Relaxed structures from a DFT study of interstitial Be in Si (Fd-3m)

They can include metastable forms, forms that only their symmetry keeps from distorting, and reference structures, such as a clean host or a free molecule. Many lattices were held, and may come from another functional. Learned potentials proposed many of the starting structures, and made any amorphous part.

A supercell with the defect (1 Be and 64 Si atoms, charge +2), relaxed in r2SCAN:
65
Lattice="10.8884 0 0 0 0 10.8885 0 -10.8885 0" pbc="T T T"
Si 6.16 -10.172 0.645
Si 0.686 -10.196 0.668
Si 3.393 -7.486 0.669
Si 8.859 -7.474 0.689
Si 0.672 -4.772 0.696
Si 6.137 -4.759 0.668
Si 3.378 -2.066 0.657
Si 8.846 -2.051 0.669
Si 10.212 -8.851 2.038
Si 4.766 -8.833 2.038
Si 2.046 -6.128 2.043
Si 7.483 -6.121 2.038
Si 4.76 -3.419 2.045
Si 10.204 -3.398 2.043
Si 2.025 -0.685 2.044
Be 4.764 -0.685 2.042
Si 7.499 -0.678 2.038
Si 3.378 -10.187 3.427
Si 8.846 -10.197 3.411
Si 0.672 -7.483 3.4
Si 6.136 -7.487 3.412
Si 3.385 -4.767 3.421
Si 8.851 -4.773 3.4
Si 0.677 -2.059 3.421
Si 6.148 -2.067 3.428
Si 2.009 -8.821 4.796
Si 7.494 -8.839 4.766
Si 4.764 -6.129 4.759
Si 10.208 -6.126 4.767
Si 2.03 -3.414 4.777
Si 7.513 -3.436 4.797
Si 4.759 -0.686 4.781
Si 10.204 -0.681 4.759
Si 0.672 -10.223 6.134
Si 6.136 -10.197 6.119
Si 3.406 -7.483 6.133
Si 8.849 -7.484 6.125
Si 0.671 -4.774 6.135
Si 6.11 -4.772 6.134
Si 3.384 -2.06 6.131
Si 8.85 -2.039 6.133
Si 4.768 -8.851 7.482
Si 10.213 -8.837 7.48
Si 2.039 -6.125 7.486
Si 7.496 -6.12 7.48
Si 4.763 -3.399 7.491
Si 10.208 -3.406 7.486
Si 2.046 -0.681 7.491
Si 7.482 -0.677 7.482
Si 3.392 -10.195 8.848
Si 8.86 -10.217 8.833
Si 0.678 -7.483 8.844
Si 6.116 -7.473 8.834
Si 3.406 -4.773 8.844
Si 8.85 -4.766 8.844
Si 6.138 -2.052 8.849
Si 0.672 -2.039 8.844
Si 2.038 -8.836 10.199
Si 7.532 -8.801 10.161
Si 4.768 -6.122 10.211
Si 10.213 -6.12 10.198
Si 2.008 -3.437 10.18
Si 7.497 -3.407 10.199
Si 4.768 -0.676 10.193
Si 10.211 -0.677 10.211

A supercell with the defect (1 Be and 64 Si atoms, charge +2), relaxed in HSE06:
65
Lattice="10.8884 0 0 0 0 10.8885 0 -10.8885 0" pbc="T T T"
Si 6.161 -10.171 0.644
Si 0.686 -10.196 0.668
Si 3.393 -7.487 0.669
Si 8.859 -7.474 0.689
Si 0.672 -4.773 0.696
Si 6.137 -4.758 0.668
Si 3.376 -2.068 0.655
Si 8.846 -2.052 0.669
Si 10.212 -8.851 2.038
Si 4.767 -8.834 2.037
Si 2.047 -6.128 2.042
Si 7.483 -6.122 2.038
Si 4.76 -3.418 2.045
Si 10.205 -3.397 2.042
Si 2.026 -0.685 2.044
Be 4.763 -0.686 2.042
Si 7.499 -0.678 2.037
Si 3.376 -10.185 3.429
Si 8.845 -10.197 3.412
Si 0.672 -7.483 3.399
Si 6.136 -7.488 3.412
Si 3.385 -4.767 3.421
Si 8.851 -4.773 3.399
Si 0.677 -2.059 3.421
Si 6.149 -2.069 3.43
Si 2.008 -8.819 4.797
Si 7.494 -8.839 4.766
Si 4.764 -6.128 4.758
Si 10.208 -6.126 4.767
Si 2.03 -3.414 4.776
Si 7.515 -3.437 4.798
Si 4.759 -0.686 4.78
Si 10.205 -0.68 4.759
Si 0.672 -10.223 6.134
Si 6.136 -10.197 6.119
Si 3.407 -7.483 6.133
Si 8.848 -7.485 6.126
Si 0.671 -4.774 6.134
Si 6.11 -4.773 6.134
Si 3.384 -2.06 6.13
Si 8.851 -2.038 6.134
Si 4.768 -8.851 7.482
Si 10.213 -8.838 7.48
Si 2.04 -6.125 7.485
Si 7.496 -6.12 7.48
Si 4.764 -3.398 7.49
Si 10.209 -3.406 7.486
Si 2.046 -0.681 7.49
Si 7.482 -0.677 7.483
Si 3.392 -10.196 8.849
Si 8.86 -10.217 8.834
Si 0.678 -7.483 8.843
Si 6.115 -7.473 8.834
Si 3.406 -4.773 8.843
Si 8.85 -4.767 8.844
Si 6.137 -2.052 8.85
Si 0.671 -2.038 8.844
Si 2.038 -8.836 10.198
Si 7.533 -8.8 10.16
Si 4.768 -6.121 10.212
Si 10.214 -6.12 10.199
Si 2.007 -3.437 10.178
Si 7.497 -3.407 10.198
Si 4.768 -0.676 10.194
Si 10.211 -0.677 10.212

A supercell with the defect (1 Be and 64 Si atoms, charge +2), relaxed in PBEsol:
65
Lattice="10.8884 0 0 0 0 10.8885 0 -10.8885 0" pbc="T T T"
Si 6.165 -10.167 0.639
Si 0.688 -10.196 0.668
Si 3.395 -7.487 0.67
Si 8.862 -7.471 0.69
Si 0.671 -4.773 0.699
Si 6.136 -4.755 0.669
Si 3.375 -2.069 0.654
Si 8.845 -2.049 0.67
Si 10.212 -8.852 2.037
Si 4.768 -8.838 2.037
Si 2.048 -6.13 2.044
Si 7.481 -6.12 2.037
Si 4.759 -3.415 2.046
Si 10.203 -3.396 2.043
Si 2.029 -0.685 2.045
Be 4.762 -0.687 2.043
Si 7.494 -0.677 2.037
Si 3.376 -10.184 3.429
Si 8.844 -10.197 3.41
Si 0.672 -7.484 3.4
Si 6.136 -7.489 3.409
Si 3.385 -4.766 3.422
Si 8.851 -4.774 3.4
Si 0.678 -2.06 3.422
Si 6.151 -2.07 3.431
Si 2.006 -8.82 4.8
Si 7.495 -8.839 4.764
Si 4.764 -6.13 4.757
Si 10.208 -6.126 4.767
Si 2.029 -3.415 4.778
Si 7.515 -3.44 4.801
Si 4.758 -0.687 4.777
Si 10.203 -0.682 4.757
Si 0.671 -10.227 6.134
Si 6.136 -10.197 6.116
Si 3.407 -7.484 6.133
Si 8.849 -7.484 6.125
Si 0.67 -4.775 6.136
Si 6.107 -4.774 6.135
Si 3.384 -2.06 6.131
Si 8.85 -2.038 6.135
Si 4.768 -8.853 7.482
Si 10.214 -8.836 7.478
Si 2.04 -6.126 7.485
Si 7.496 -6.119 7.479
Si 4.763 -3.397 7.492
Si 10.208 -3.406 7.486
Si 2.047 -0.682 7.492
Si 7.48 -0.677 7.482
Si 8.862 -10.218 8.831
Si 0.678 -7.482 8.843
Si 6.114 -7.471 8.832
Si 3.406 -4.774 8.844
Si 8.85 -4.766 8.843
Si 0.67 -2.039 8.845
Si 3.393 -10.196 8.85
Si 6.137 -2.051 8.851
Si 2.038 -8.835 10.198
Si 7.539 -8.795 10.154
Si 4.768 -6.121 10.213
Si 10.215 -6.118 10.197
Si 2.004 -3.441 10.179
Si 7.498 -3.406 10.198
Si 4.768 -0.676 10.198
Si 10.212 -0.676 10.213

A supercell with the defect (1 Be and 64 Si atoms, charge +2), relaxed in RPBE:
65
Lattice="10.8884 0 0 0 0 10.8885 0 -10.8885 0" pbc="T T T"
Si 6.164 -10.169 0.641
Si 0.688 -10.196 0.668
Si 3.395 -7.487 0.67
Si 8.861 -7.472 0.689
Si 0.671 -4.773 0.698
Si 6.136 -4.756 0.669
Si 3.376 -2.068 0.655
Si 8.845 -2.05 0.669
Si 10.212 -8.852 2.038
Si 4.767 -8.837 2.037
Si 2.048 -6.129 2.043
Si 7.481 -6.121 2.037
Si 4.76 -3.416 2.046
Si 10.203 -3.396 2.043
Si 2.028 -0.685 2.045
Be 4.763 -0.686 2.043
Si 7.495 -0.678 2.038
Si 3.376 -10.184 3.428
Si 8.844 -10.197 3.41
Si 0.672 -7.483 3.399
Si 6.136 -7.488 3.41
Si 3.385 -4.766 3.421
Si 8.851 -4.773 3.399
Si 0.678 -2.059 3.421
Si 6.15 -2.069 3.431
Si 2.007 -8.82 4.799
Si 7.494 -8.839 4.765
Si 4.764 -6.129 4.757
Si 10.208 -6.126 4.767
Si 2.029 -3.415 4.778
Si 7.515 -3.439 4.8
Si 4.759 -0.686 4.778
Si 10.203 -0.681 4.758
Si 0.672 -10.225 6.134
Si 6.135 -10.197 6.117
Si 3.408 -7.483 6.133
Si 8.849 -7.484 6.125
Si 0.671 -4.774 6.135
Si 6.108 -4.773 6.134
Si 3.384 -2.06 6.13
Si 8.85 -2.038 6.134
Si 4.767 -8.853 7.482
Si 10.214 -8.837 7.479
Si 2.04 -6.126 7.485
Si 7.496 -6.12 7.479
Si 4.763 -3.397 7.491
Si 10.208 -3.406 7.486
Si 2.047 -0.681 7.491
Si 7.48 -0.677 7.482
Si 8.862 -10.218 8.832
Si 0.679 -7.483 8.843
Si 6.115 -7.472 8.833
Si 3.406 -4.774 8.844
Si 8.85 -4.766 8.843
Si 0.671 -2.038 8.844
Si 3.393 -10.196 8.85
Si 6.137 -2.051 8.85
Si 2.038 -8.835 10.199
Si 7.537 -8.797 10.156
Si 4.768 -6.121 10.213
Si 10.214 -6.119 10.198
Si 2.005 -3.44 10.179
Si 7.497 -3.406 10.199
Si 4.768 -0.676 10.198
Si 10.212 -0.677 10.213
